Relaxed point defects in Y2MgPo4 (Pnma)

Each is one defect in a periodic cell, named by the atoms that it adds and removes. Nearby atoms may have rearranged, and its site needn't be the most stable one. Unless it was free, the lattice is the bulk crystal's, which may come from another functional.

One Y vacancy (Mg12Po48Y23, net moment 1.2 μB), relaxed in r2SCAN+rVV10:
83
Lattice="0 8.9334 -7.486 15.5129 8.9334 -14.9721 0 -17.8667 -7.486" pbc="T T T"
Mg 14.078 -2.228 -25.479
Po 12.855 -4.524 -24.235
Po 12.83 0.05 -24.226
Po 12.862 4.423 -24.247
Y 11.508 -2.249 -22.507
Y 15.492 0.01 -22.502
Y 15.507 4.472 -22.483
Y 15.493 13.411 -22.464
Y 15.479 8.943 -22.449
Po 14.159 -2.258 -20.822
Po 14.098 6.692 -20.797
Po 14.131 15.681 -20.82
Po 14.278 -6.696 -20.627
Po 14.241 2.238 -20.64
Po 14.246 11.181 -20.598
Po 10.35 -4.409 -20.466
Po 10.377 -0.044 -20.501
Po 10.363 4.504 -20.522
Y 11.722 -6.702 -18.804
Y 7.676 0.091 -18.813
Y 11.703 2.243 -18.798
Y 11.704 11.171 -18.781
Y 7.669 -4.441 -18.656
Y 7.644 -8.938 -18.65
Mg 14.112 -2.218 -17.99
Mg 14.086 6.68 -17.968
Po 9.106 2.243 -17.055
Po 9.127 -6.695 -17.043
Po 5.08 0.074 -16.99
Po 9.1 11.156 -17.036
Po 9.005 -11.194 -16.896
Po 5.052 -8.885 -16.899
Po 5.088 -4.533 -16.895
Po 8.999 -2.148 -16.934
Po 8.991 6.644 -16.936
Po 12.834 8.983 -16.759
Po 12.848 0.062 -16.748
Po 12.83 4.405 -16.718
Mg 6.325 -11.17 -15.801
Mg 6.348 -2.23 -15.795
Mg 6.36 6.692 -15.773
Y 11.483 -2.24 -15.065
Y 3.949 2.247 -14.963
Y 11.48 6.723 -15.036
Mg 8.993 -6.715 -14.205
Mg 9.127 2.224 -14.234
Mg 9.101 11.164 -14.199
Po 2.609 -4.3 -13.266
Po 2.616 -0.04 -13.252
Po 2.532 -9.114 -13.161
Po 6.34 -6.695 -13.153
Po 6.48 2.222 -13.098
Po 6.46 11.172 -13.058
Po 6.395 -11.168 -12.971
Po 6.367 -2.22 -12.954
Po 10.383 -0.057 -12.997
Po 10.376 4.52 -13.002
Po 6.387 6.694 -12.95
Po 10.336 8.868 -12.971
Mg 1.501 -6.647 -12.091
Y 7.681 -4.547 -11.336
Y 3.838 -11.249 -11.162
Y 3.745 -2.243 -11.226
Y 7.733 -0.019 -11.241
Y 7.725 4.454 -11.245
Y 3.817 6.746 -11.164
Po 5.084 -4.517 -9.504
Po 5.088 0.053 -9.491
Po 5.084 4.369 -9.503
Po 1.229 -11.139 -9.404
Po 1.228 6.689 -9.367
Po 1.239 -2.206 -9.337
Po 1.34 -6.686 -9.23
Po 1.34 2.231 -9.183
Po 1.663 -15.645 -9.015
Y 0.037 -13.452 -7.56
Y 3.949 2.223 -7.427
Po 2.633 -4.398 -5.751
Po 2.589 -0.038 -5.707
Po 2.591 4.477 -5.702
Mg 1.38 -6.68 -4.529
Mg 1.334 2.218 -4.338
Y 0.007 0.063 -0.094
